Relaxed structures from a DFT study of Zn substituting for Al at the Σ5 (310)[001] symmetric tilt grain boundary in CsCl-type NiAl

They can include metastable forms and reference structures, such as a clean host or a free molecule. Learned potentials proposed many of the starting structures, and made any amorphous part.

A slab (Al83Ni84Zn, net moment 1.6 μB), relaxed in r2SCAN with the first 24 atoms held:
168
Lattice="8.5913 0 0 0 9.056 0 0 0 38.56" pbc="T T F"
Al 1.433 8.987 15.665
Al 4.297 8.987 15.665
Al 7.16 8.987 15.665
Al 1.433 2.622 16.239
Al 4.297 2.622 16.239
Al 7.16 2.622 16.239
Ni 0.001 7.125 16.329
Ni 2.865 7.125 16.329
Ni 5.728 7.125 16.329
Ni 0.001 0.925 17.533
Ni 2.865 0.925 17.533
Ni 5.728 0.925 17.533
Al 1.433 5.325 17.505
Al 4.297 5.325 17.505
Al 7.16 5.325 17.505
Ni 0.001 7.131 18.692
Ni 2.865 7.131 18.692
Ni 5.728 7.131 18.692
Al 1.433 2.632 18.786
Al 4.297 2.632 18.786
Al 7.16 2.632 18.786
Al 1.433 8.985 19.389
Al 4.297 8.985 19.389
Al 7.16 8.985 19.389
Al 1.434 8.825 6.5
Al 4.298 8.825 6.5
Al 7.162 8.825 6.5
Ni 0.001 4.575 6.643
Ni 2.865 4.575 6.643
Ni 5.729 4.575 6.643
Al 1.434 2.725 7.248
Al 4.297 2.725 7.248
Al 7.161 2.725 7.248
Ni 0.002 7.136 7.399
Ni 2.866 7.136 7.399
Ni 5.73 7.136 7.399
Ni 0.002 0.877 8.125
Ni 2.866 0.877 8.125
Ni 5.729 0.877 8.125
Al 1.434 5.374 8.339
Al 4.298 5.374 8.339
Al 7.161 5.374 8.339
Ni 0.002 3.506 9.208
Ni 2.866 3.506 9.208
Ni 5.729 3.506 9.208
Al 1.434 8.079 9.167
Al 4.298 8.079 9.167
Al 7.162 8.079 9.167
Al 1.434 1.692 10.019
Al 4.298 1.692 10.019
Al 7.162 1.692 10.019
Ni 2.865 6.283 10.15
Ni 0.002 6.283 10.15
Ni 5.729 6.283 10.15
Al 1.434 4.436 10.986
Al 4.298 4.436 10.986
Al 7.161 4.436 10.986
Ni 0.002 8.957 10.995
Ni 2.866 8.957 10.995
Ni 5.729 8.957 10.995
Ni 0.002 2.599 11.844
Ni 2.866 2.599 11.844
Ni 5.73 2.599 11.845
Al 1.433 7.179 11.937
Al 4.297 7.179 11.937
Al 7.161 7.179 11.937
Al 1.433 0.805 12.777
Al 4.297 0.805 12.777
Al 7.161 0.805 12.777
Ni 0.002 5.354 12.795
Ni 2.865 5.354 12.795
Ni 5.729 5.354 12.795
Al 1.434 3.539 13.663
Al 4.297 3.539 13.663
Al 7.161 3.539 13.663
Ni 0.002 8.096 13.777
Ni 2.866 8.096 13.777
Ni 5.729 8.096 13.777
Ni 0.001 1.693 14.533
Ni 2.865 1.693 14.533
Ni 5.729 1.693 14.532
Al 1.433 6.258 14.605
Al 4.297 6.258 14.604
Al 7.161 6.258 14.605
Ni 0.001 4.486 15.504
Ni 2.865 4.486 15.504
Ni 5.729 4.486 15.504
Ni 0.002 4.506 19.498
Ni 2.866 4.506 19.498
Ni 5.729 4.506 19.5
Al 1.433 6.27 20.426
Al 4.297 6.27 20.427
Al 7.161 6.27 20.427
Ni 0.001 1.698 20.488
Ni 2.865 1.698 20.488
Ni 5.729 1.698 20.489
Al 1.433 3.562 21.346
Al 4.297 3.562 21.346
Al 7.161 3.562 21.346
Ni 0.001 8.09 21.274
Ni 2.865 8.09 21.274
Ni 5.729 8.091 21.274
Ni 0.002 5.371 22.233
Ni 2.865 5.371 22.233
Ni 5.729 5.372 22.234
Al 1.433 0.814 22.255
Al 4.297 0.813 22.256
Al 7.161 0.813 22.255
Ni 2.865 2.644 23.15
Ni 5.73 2.643 23.15
Al 1.434 7.181 23.129
Al 4.298 7.181 23.13
Al 7.162 7.181 23.13
Ni 0.003 2.644 23.15
Al 1.434 4.463 24.048
Al 4.298 4.463 24.046
Al 7.162 4.463 24.046
Ni 0.003 8.973 24.061
Ni 2.865 8.973 24.061
Ni 5.73 8.973 24.062
Al 1.435 1.742 24.947
Al 4.296 1.74 24.946
Al 7.164 1.74 24.946
Ni 0.005 6.265 24.96
Ni 2.864 6.265 24.96
Ni 5.73 6.266 24.96
Ni 0.003 3.558 25.849
Ni 2.867 3.558 25.848
Ni 5.73 3.553 25.842
Al 1.435 8.07 25.865
Al 4.296 8.069 25.864
Al 7.164 8.069 25.864
Ni 5.73 0.857 26.746
Ni 0.007 0.855 26.752
Ni 2.863 0.854 26.752
Al 1.435 5.348 26.8
Al 4.301 5.349 26.789
Al 7.159 5.349 26.789
Al 1.435 2.678 27.663
Al 4.301 2.675 27.66
Al 7.161 2.675 27.66
Ni 2.872 7.145 27.658
Ni 5.731 7.142 27.664
Ni 8.589 7.144 27.658
Al 1.435 8.972 28.533
Al 4.299 8.985 28.519
Al 7.162 8.985 28.519
Ni 2.89 4.455 28.649
Ni 8.571 4.455 28.648
Ni 5.731 4.467 28.669
Ni 0.005 1.733 29.395
Ni 2.865 1.733 29.395
Ni 5.731 1.726 29.396
Zn 1.435 6.25 29.611
Al 4.291 6.283 29.565
Al 7.171 6.283 29.565
Ni 2.886 8.135 30.232
Ni 5.731 8.126 30.228
Ni 8.575 8.135 30.232
Al 1.435 3.538 30.422
Al 4.299 3.511 30.436
Al 7.162 3.511 30.436
Al 1.435 0.704 31.281
Al 4.298 0.712 31.288
Al 7.165 0.712 31.288
Ni 0.019 2.466 32.012
Ni 2.852 2.466 32.012
Ni 5.731 2.461 32.021

A slab (Al83Ni84Zn, net moment 1.7 μB), relaxed in r2SCAN with the first 24 atoms held:
168
Lattice="8.5913 0 0 0 9.056 0 0 0 38.56" pbc="T T F"
Al 1.433 8.987 15.665
Al 4.297 8.987 15.665
Al 7.16 8.987 15.665
Al 1.433 2.622 16.239
Al 4.297 2.622 16.239
Al 7.16 2.622 16.239
Ni 0.001 7.125 16.329
Ni 2.865 7.125 16.329
Ni 5.728 7.125 16.329
Ni 0.001 0.925 17.533
Ni 2.865 0.925 17.533
Ni 5.728 0.925 17.533
Al 1.433 5.325 17.505
Al 4.297 5.325 17.505
Al 7.16 5.325 17.505
Ni 0.001 7.131 18.692
Ni 2.865 7.131 18.692
Ni 5.728 7.131 18.692
Al 1.433 2.632 18.786
Al 4.297 2.632 18.786
Al 7.16 2.632 18.786
Al 1.433 8.985 19.389
Al 4.297 8.985 19.389
Al 7.16 8.985 19.389
Al 1.434 8.825 6.5
Al 4.298 8.825 6.5
Al 7.162 8.825 6.5
Ni 0.001 4.574 6.643
Ni 2.865 4.574 6.643
Ni 5.729 4.574 6.643
Al 1.434 2.725 7.248
Al 4.297 2.725 7.248
Al 7.161 2.725 7.248
Ni 0.002 7.136 7.399
Ni 2.866 7.136 7.399
Ni 5.73 7.136 7.399
Ni 0.002 0.877 8.125
Ni 2.866 0.877 8.125
Ni 5.73 0.877 8.125
Al 1.434 5.374 8.339
Al 4.298 5.374 8.339
Al 7.161 5.374 8.339
Ni 0.002 3.506 9.208
Ni 2.866 3.506 9.209
Ni 5.73 3.506 9.208
Al 1.434 8.079 9.167
Al 4.298 8.079 9.167
Al 7.162 8.079 9.167
Al 1.434 1.692 10.019
Al 4.298 1.692 10.019
Al 7.162 1.692 10.019
Ni 0.002 6.283 10.15
Ni 2.865 6.283 10.15
Ni 5.729 6.283 10.15
Al 1.434 4.436 10.986
Al 4.298 4.436 10.986
Al 7.161 4.436 10.986
Ni 0.002 8.957 10.995
Ni 2.866 8.957 10.995
Ni 5.729 8.957 10.995
Ni 0.002 2.598 11.844
Ni 2.866 2.599 11.844
Ni 5.73 2.598 11.845
Al 1.434 7.179 11.937
Al 4.297 7.179 11.937
Al 7.161 7.179 11.937
Al 1.433 0.805 12.777
Al 4.297 0.805 12.777
Al 7.161 0.805 12.777
Ni 0.002 5.354 12.795
Ni 2.865 5.354 12.795
Ni 5.729 5.354 12.795
Al 1.434 3.539 13.663
Al 4.297 3.539 13.663
Al 7.161 3.539 13.663
Ni 0.002 8.096 13.777
Ni 2.866 8.096 13.777
Ni 5.729 8.096 13.777
Ni 0.001 1.693 14.533
Ni 2.865 1.693 14.533
Ni 5.729 1.692 14.532
Al 1.433 6.258 14.605
Al 4.297 6.258 14.604
Al 7.161 6.258 14.605
Ni 0.001 4.486 15.504
Ni 2.865 4.486 15.504
Ni 5.729 4.486 15.504
Ni 0.001 4.506 19.499
Ni 2.866 4.506 19.499
Ni 5.729 4.506 19.5
Al 1.433 6.27 20.427
Al 4.297 6.27 20.427
Al 7.161 6.27 20.427
Ni 0.001 1.698 20.487
Ni 2.865 1.698 20.487
Ni 5.729 1.698 20.489
Al 1.433 3.562 21.346
Al 4.297 3.562 21.346
Al 7.161 3.562 21.346
Ni 0.002 8.091 21.274
Ni 2.865 8.091 21.274
Ni 5.729 8.091 21.274
Ni 0.002 5.37 22.235
Ni 2.866 5.37 22.235
Ni 5.73 5.371 22.236
Al 1.433 0.815 22.254
Al 4.297 0.814 22.255
Al 7.161 0.814 22.255
Al 1.434 7.18 23.129
Al 4.298 7.181 23.129
Al 7.162 7.181 23.129
Ni 0.002 2.644 23.15
Ni 2.866 2.644 23.15
Ni 5.73 2.643 23.151
Al 1.434 4.462 24.049
Al 4.298 4.463 24.048
Al 7.162 4.463 24.048
Ni 0.004 8.974 24.058
Ni 2.865 8.974 24.058
Ni 5.73 8.975 24.06
Al 1.435 1.743 24.948
Al 4.297 1.74 24.948
Al 7.164 1.741 24.948
Ni 0.003 6.266 24.959
Ni 2.866 6.266 24.959
Ni 5.73 6.267 24.958
Ni 5.73 3.552 25.847
Ni 0.003 3.556 25.853
Ni 2.867 3.556 25.853
Al 1.435 8.073 25.862
Al 4.297 8.074 25.861
Al 7.165 8.074 25.861
Ni 0.007 0.861 26.752
Ni 2.863 0.861 26.752
Ni 5.731 0.858 26.753
Al 1.435 5.347 26.792
Al 4.301 5.349 26.789
Al 7.16 5.349 26.788
Al 1.436 2.681 27.677
Al 4.299 2.671 27.667
Al 7.164 2.671 27.667
Ni 0.005 7.14 27.662
Ni 2.865 7.14 27.662
Ni 5.731 7.147 27.656
Al 1.435 8.98 28.522
Al 4.293 8.983 28.521
Al 7.169 8.983 28.521
Ni 2.89 4.472 28.643
Ni 8.572 4.472 28.643
Ni 5.731 4.463 28.666
Ni 0.002 1.717 29.416
Ni 2.869 1.717 29.416
Ni 5.731 1.719 29.405
Al 1.435 6.267 29.569
Al 4.301 6.285 29.561
Al 7.161 6.285 29.561
Ni 0.009 8.114 30.229
Ni 2.862 8.115 30.229
Ni 5.731 8.121 30.222
Al 4.294 3.512 30.426
Al 7.169 3.512 30.426
Zn 1.435 3.582 30.441
Al 1.436 0.689 31.295
Al 4.305 0.682 31.294
Al 7.158 0.682 31.294
Ni 2.887 2.429 31.998
Ni 8.575 2.429 31.999
Ni 5.731 2.453 32.007

A slab (Al83Ni84Zn, net moment 1.6 μB), relaxed in r2SCAN with the first 24 atoms held:
168
Lattice="8.5913 0 0 0 9.056 0 0 0 38.56" pbc="T T F"
Al 1.433 8.987 15.665
Al 4.297 8.987 15.665
Al 7.16 8.987 15.665
Al 1.433 2.622 16.239
Al 4.297 2.622 16.239
Al 7.16 2.622 16.239
Ni 0.001 7.125 16.329
Ni 2.865 7.125 16.329
Ni 5.728 7.125 16.329
Ni 0.001 0.925 17.533
Ni 2.865 0.925 17.533
Ni 5.728 0.925 17.533
Al 1.433 5.325 17.505
Al 4.297 5.325 17.505
Al 7.16 5.325 17.505
Ni 0.001 7.131 18.692
Ni 2.865 7.131 18.692
Ni 5.728 7.131 18.692
Al 1.433 2.632 18.786
Al 4.297 2.632 18.786
Al 7.16 2.632 18.786
Al 1.433 8.985 19.389
Al 4.297 8.985 19.389
Al 7.16 8.985 19.389
Al 1.434 8.825 6.5
Al 4.298 8.825 6.5
Al 7.162 8.825 6.5
Ni 0.002 4.574 6.643
Ni 2.865 4.574 6.643
Ni 5.729 4.574 6.643
Al 1.434 2.725 7.249
Al 4.298 2.725 7.248
Al 7.161 2.725 7.248
Ni 0.002 7.135 7.399
Ni 2.866 7.135 7.399
Ni 5.73 7.135 7.399
Ni 0.002 0.877 8.126
Ni 2.866 0.877 8.125
Ni 5.73 0.877 8.126
Al 1.434 5.374 8.339
Al 4.298 5.374 8.339
Al 7.161 5.374 8.339
Ni 0.002 3.506 9.209
Ni 2.866 3.506 9.209
Ni 5.73 3.506 9.209
Al 1.434 8.079 9.167
Al 4.298 8.079 9.167
Al 7.162 8.079 9.167
Al 1.434 1.692 10.019
Al 4.298 1.692 10.019
Al 7.162 1.692 10.019
Ni 0.002 6.283 10.15
Ni 2.866 6.283 10.15
Ni 5.729 6.283 10.15
Al 1.434 4.436 10.986
Al 4.298 4.436 10.986
Al 7.161 4.436 10.986
Ni 0.002 8.957 10.995
Ni 2.866 8.957 10.995
Ni 5.73 8.957 10.995
Ni 0.002 2.599 11.845
Ni 2.866 2.599 11.845
Ni 5.73 2.599 11.845
Al 1.434 7.179 11.937
Al 4.297 7.179 11.937
Al 7.161 7.179 11.937
Al 1.433 0.805 12.777
Al 4.297 0.805 12.777
Al 7.161 0.805 12.777
Ni 0.002 5.354 12.795
Ni 2.865 5.354 12.795
Ni 5.729 5.354 12.795
Al 1.434 3.539 13.663
Al 4.297 3.539 13.663
Al 7.161 3.539 13.663
Ni 0.002 8.096 13.777
Ni 2.866 8.096 13.777
Ni 5.729 8.096 13.777
Ni 0.001 1.693 14.533
Ni 2.865 1.693 14.533
Ni 5.729 1.693 14.532
Al 1.433 6.258 14.605
Al 4.297 6.258 14.604
Al 7.161 6.258 14.605
Ni 0.001 4.486 15.504
Ni 2.865 4.486 15.504
Ni 5.729 4.486 15.504
Ni 0.002 4.506 19.5
Ni 2.866 4.506 19.5
Ni 5.729 4.506 19.5
Al 1.433 6.27 20.427
Al 4.297 6.27 20.427
Al 7.161 6.27 20.427
Ni 0.001 1.698 20.487
Ni 2.865 1.698 20.487
Ni 5.729 1.699 20.488
Al 1.434 3.562 21.346
Al 4.297 3.562 21.346
Al 7.161 3.562 21.346
Ni 0.002 8.091 21.273
Ni 2.865 8.091 21.273
Ni 5.729 8.091 21.274
Ni 0.002 5.37 22.236
Ni 2.866 5.37 22.236
Ni 5.73 5.37 22.236
Al 1.433 0.814 22.253
Al 4.297 0.814 22.254
Al 7.161 0.814 22.254
Ni 5.73 2.643 23.15
Al 1.434 7.18 23.128
Al 4.298 7.181 23.129
Al 7.161 7.181 23.129
Ni 0.003 2.642 23.15
Ni 2.866 2.642 23.151
Al 1.434 4.461 24.049
Al 4.298 4.461 24.049
Al 7.162 4.461 24.049
Ni 0.003 8.974 24.056
Ni 2.866 8.974 24.056
Ni 5.73 8.976 24.058
Al 1.435 1.74 24.947
Al 4.297 1.741 24.948
Al 7.164 1.74 24.948
Ni 0.003 6.265 24.957
Ni 2.866 6.265 24.957
Ni 5.73 6.264 24.957
Ni 0.005 3.553 25.853
Ni 2.865 3.553 25.854
Ni 5.73 3.554 25.85
Al 1.435 8.072 25.861
Al 4.299 8.073 25.858
Al 7.163 8.073 25.858
Ni 5.731 0.86 26.749
Ni 0.007 0.857 26.754
Ni 2.863 0.857 26.754
Al 1.435 5.347 26.792
Al 4.298 5.346 26.79
Al 7.164 5.346 26.79
Al 1.436 2.673 27.672
Al 4.297 2.674 27.668
Al 7.165 2.673 27.668
Ni 0.003 7.143 27.654
Ni 2.868 7.143 27.654
Ni 5.731 7.14 27.654
Al 1.435 8.976 28.534
Al 4.301 8.981 28.515
Al 7.162 8.981 28.515
Ni 0.006 4.465 28.67
Ni 2.865 4.465 28.67
Ni 5.731 4.465 28.666
Ni 2.874 1.73 29.411
Ni 5.731 1.722 29.4
Ni 8.588 1.73 29.41
Al 1.436 6.292 29.562
Al 4.3 6.285 29.559
Al 7.163 6.285 29.559
Ni 2.893 8.115 30.222
Ni 5.731 8.122 30.225
Ni 8.569 8.115 30.222
Al 1.435 3.517 30.443
Al 4.308 3.518 30.433
Al 7.154 3.518 30.433
Zn 1.435 0.664 31.322
Al 4.302 0.693 31.292
Al 7.161 0.693 31.292
Ni 5.731 2.45 32.02
Ni 2.897 2.462 31.996
Ni 8.565 2.462 31.997

A slab (Al83Ni84Zn, net moment 1.6 μB), relaxed in r2SCAN with the first 24 atoms held:
168
Lattice="8.5913 0 0 0 9.056 0 0 0 38.56" pbc="T T F"
Al 1.433 8.987 15.665
Al 4.297 8.987 15.665
Al 7.16 8.987 15.665
Al 1.433 2.622 16.239
Al 4.297 2.622 16.239
Al 7.16 2.622 16.239
Ni 0.001 7.125 16.329
Ni 2.865 7.125 16.329
Ni 5.728 7.125 16.329
Ni 0.001 0.925 17.533
Ni 2.865 0.925 17.533
Ni 5.728 0.925 17.533
Al 1.433 5.325 17.505
Al 4.297 5.325 17.505
Al 7.16 5.325 17.505
Ni 0.001 7.131 18.692
Ni 2.865 7.131 18.692
Ni 5.728 7.131 18.692
Al 1.433 2.632 18.786
Al 4.297 2.632 18.786
Al 7.16 2.632 18.786
Al 1.433 8.985 19.389
Al 4.297 8.985 19.389
Al 7.16 8.985 19.389
Al 1.434 8.82 6.543
Al 4.304 8.827 6.496
Al 7.157 8.827 6.496
Ni 0.01 4.593 6.643
Ni 2.857 4.593 6.644
Ni 5.729 4.585 6.639
Al 1.434 2.738 7.244
Al 4.3 2.738 7.24
Al 7.159 2.738 7.24
Ni 2.887 7.125 7.377
Ni 5.73 7.138 7.402
Ni 8.573 7.125 7.377
Ni 2.891 0.912 8.101
Ni 5.73 0.88 8.131
Ni 8.568 0.912 8.101
Al 1.434 5.397 8.347
Al 4.3 5.374 8.341
Al 7.159 5.374 8.341
Ni 0.007 3.508 9.207
Ni 2.861 3.508 9.207
Ni 5.729 3.505 9.208
Zn 1.434 8.1 9.173
Al 4.283 8.083 9.164
Al 7.177 8.083 9.164
Al 1.434 1.672 10.008
Al 4.297 1.695 10.019
Al 7.164 1.695 10.019
Ni 5.73 6.29 10.146
Ni 2.88 6.269 10.157
Ni 8.579 6.269 10.157
Al 1.434 4.434 10.986
Al 4.298 4.437 10.986
Al 7.162 4.436 10.986
Ni 2.887 8.962 11.019
Ni 5.73 8.958 10.988
Ni 8.571 8.962 11.02
Ni 0.006 2.595 11.841
Ni 2.863 2.595 11.841
Ni 5.73 2.602 11.845
Al 1.434 7.183 11.926
Al 4.301 7.178 11.939
Al 7.158 7.178 11.94
Al 1.433 0.804 12.778
Al 4.3 0.805 12.779
Al 7.158 0.805 12.779
Ni 0.003 5.354 12.796
Ni 2.864 5.354 12.796
Ni 5.729 5.352 12.797
Al 1.434 3.538 13.662
Al 4.296 3.539 13.662
Al 7.163 3.539 13.662
Ni 0.003 8.095 13.778
Ni 2.865 8.095 13.777
Ni 5.729 8.094 13.781
Ni 0.002 1.692 14.534
Ni 2.865 1.692 14.534
Ni 5.729 1.693 14.533
Al 1.433 6.259 14.602
Al 4.297 6.257 14.605
Al 7.161 6.257 14.605
Ni 0.002 4.485 15.504
Ni 2.864 4.485 15.504
Ni 5.729 4.485 15.504
Ni 0.002 4.506 19.499
Ni 2.865 4.507 19.499
Ni 5.729 4.507 19.499
Al 1.433 6.271 20.427
Al 4.297 6.271 20.427
Al 7.161 6.271 20.427
Ni 0.001 1.699 20.488
Ni 2.865 1.699 20.488
Ni 5.729 1.699 20.488
Al 1.433 3.563 21.346
Al 4.297 3.563 21.346
Al 7.161 3.563 21.346
Ni 0.002 8.091 21.274
Ni 2.865 8.091 21.274
Ni 5.729 8.091 21.274
Ni 0.002 5.371 22.235
Ni 2.866 5.371 22.235
Ni 5.729 5.371 22.235
Al 1.433 0.814 22.254
Al 4.297 0.814 22.254
Al 7.161 0.814 22.254
Ni 0.003 2.644 23.149
Ni 2.866 2.644 23.149
Ni 5.73 2.644 23.149
Al 1.434 7.181 23.13
Al 4.298 7.181 23.13
Al 7.162 7.181 23.13
Al 1.434 4.464 24.048
Al 4.298 4.464 24.048
Al 7.162 4.464 24.048
Ni 0.003 8.975 24.06
Ni 2.866 8.975 24.06
Ni 5.73 8.975 24.06
Al 1.435 1.743 24.945
Al 4.298 1.743 24.945
Al 7.163 1.743 24.945
Ni 0.003 6.266 24.961
Ni 2.867 6.265 24.961
Ni 5.73 6.265 24.961
Ni 0.003 3.557 25.851
Ni 2.867 3.557 25.85
Ni 5.73 3.557 25.85
Al 1.435 8.072 25.861
Al 4.299 8.072 25.861
Al 7.163 8.072 25.861
Ni 0.003 0.859 26.746
Ni 2.867 0.86 26.746
Ni 5.731 0.86 26.746
Al 1.435 5.348 26.795
Al 4.299 5.348 26.796
Al 7.163 5.348 26.795
Al 1.436 2.678 27.666
Al 4.299 2.678 27.666
Al 7.163 2.678 27.666
Ni 0.004 7.144 27.661
Ni 2.867 7.143 27.662
Ni 5.731 7.144 27.661
Al 1.436 8.983 28.52
Al 4.299 8.983 28.52
Al 7.163 8.983 28.52
Ni 0.004 4.468 28.675
Ni 2.868 4.468 28.676
Ni 5.731 4.468 28.676
Ni 0.004 1.725 29.397
Ni 2.867 1.725 29.397
Ni 5.731 1.725 29.397
Al 1.436 6.289 29.569
Al 4.299 6.289 29.569
Al 7.163 6.29 29.569
Ni 0.004 8.13 30.23
Ni 2.867 8.13 30.23
Ni 5.731 8.13 30.23
Al 1.436 3.507 30.441
Al 4.299 3.507 30.441
Al 7.163 3.507 30.441
Al 1.436 0.708 31.29
Al 4.3 0.709 31.291
Al 7.164 0.708 31.291
Ni 0.004 2.458 32.029
Ni 2.867 2.458 32.029
Ni 5.732 2.458 32.029
